Relaxed crystal structures

V2O5 (P-4m2), relaxed in r2SCAN+U:
{"group": "P-4m2", "cell": {"a": 6.431, "c": 4.259}, "sites": [["V", "1a", 0, 0, 0], ["V", "1c", 0.5, 0.5, 0.5], ["V", "2g", 0, 0.5, 0.1602], ["O", "2g", 0, 0.5, 0.7884], ["O", "4j", 0.2141, 0, 0.7627], ["O", "4k", 0.2826, 0.5, 0.269]]}

SrV6O15 (P1), relaxed in r2SCAN+U:
{"group": "P1", "cell": {"a": 7.257, "b": 7.906, "c": 10.195, "alpha": 108.85, "beta": 90.16, "gamma": 103.24}, "sites": [["Sr", "1a", 0, 0, 0], ["Sr", "1a", 0.4868, 0.9747, 0.1881], ["V", "1a", 0.0544, 0.2283, 0.7101], ["V", "1a", 0.1286, 0.5479, 0.001], ["V", "1a", 0.1572, 0.652, 0.6955], ["V", "1a", 0.3235, 0.3089, 0.4861], ["V", "1a", 0.3557, 0.422, 0.1845], ["V", "1a", 0.4301, 0.7489, 0.482], ["V", "1a", 0.5482, 0.2189, 0.7084], ["V", "1a", 0.6415, 0.5575, 0.0002], ["V", "1a", 0.6605, 0.6502, 0.6887], ["V", "1a", 0.8197, 0.3031, 0.492], ["V", "1a", 0.8452, 0.4151, 0.1898], ["V", "1a", 0.937, 0.7598, 0.4815], ["O", "1a", 0.0565, 0.2256, 0.8715], ["O", "1a", 0.0887, 0.3457, 0.546], ["O", "1a", 0.1035, 0.4619, 0.161], ["O", "1a", 0.1255, 0.5125, 0.8079], ["O", "1a", 0.1718, 0.7075, 0.5185], ["O", "1a", 0.1727, 0.7731, 0.0593], ["O", "1a", 0.1905, 0.8538, 0.808], ["O", "1a", 0.2819, 0.1068, 0.3726], ["O", "1a", 0.3134, 0.2439, 0.6659], ["O", "1a", 0.3146, 0.1966, 0.1241], ["O", "1a", 0.3557, 0.4521, 0.3799], ["O", "1a", 0.3818, 0.5117, 0.0239], ["O", "1a", 0.404, 0.6267, 0.6506], ["O", "1a", 0.4266, 0.746, 0.3199], ["O", "1a", 0.4877, 0.9747, 0.5827], ["O", "1a", 0.5414, 0.196, 0.8576], ["O", "1a", 0.5777, 0.3594, 0.5446], ["O", "1a", 0.6204, 0.5079, 0.8132], ["O", "1a", 0.6263, 0.4901, 0.1723], ["O", "1a", 0.6729, 0.7102, 0.5175], ["O", "1a", 0.708, 0.7812, 0.0568], ["O", "1a", 0.7292, 0.848, 0.8066], ["O", "1a", 0.7562, 0.1058, 0.3708], ["O", "1a", 0.7753, 0.191, 0.1234], ["O", "1a", 0.7992, 0.244, 0.6665], ["O", "1a", 0.8594, 0.4872, 0.0092], ["O", "1a", 0.8599, 0.4533, 0.3667], ["O", "1a", 0.8944, 0.6014, 0.6405], ["O", "1a", 0.9434, 0.7732, 0.3289], ["O", "1a", 0.9916, 0.9814, 0.5955]]}

V2O5 (Pnnm), relaxed in r2SCAN+U:
{"group": "Pnnm", "cell": {"a": 9.043, "b": 4.442, "c": 9.077}, "sites": [["V", "4e", 0, 0, 0.2475], ["V", "4g", 0.2426, 0.3555, 0], ["O", "4g", 0.2283, 0.7097, 0], ["O", "8h", 0.1038, 0.234, 0.1423], ["O", "8h", 0.3863, 0.2856, 0.1428]]}

V2O5 (Imm2), relaxed in r2SCAN+U:
{"group": "Imm2", "cell": {"a": 6.523, "b": 6.311, "c": 4.357}, "sites": [["V", "2a", 0, 0, 0], ["V", "2b", 0, 0.5, 0.347], ["O", "2b", 0, 0.5, 0.7101], ["O", "4d", 0, 0.2203, 0.2316], ["O", "4c", 0.2118, 0, 0.7736]]}
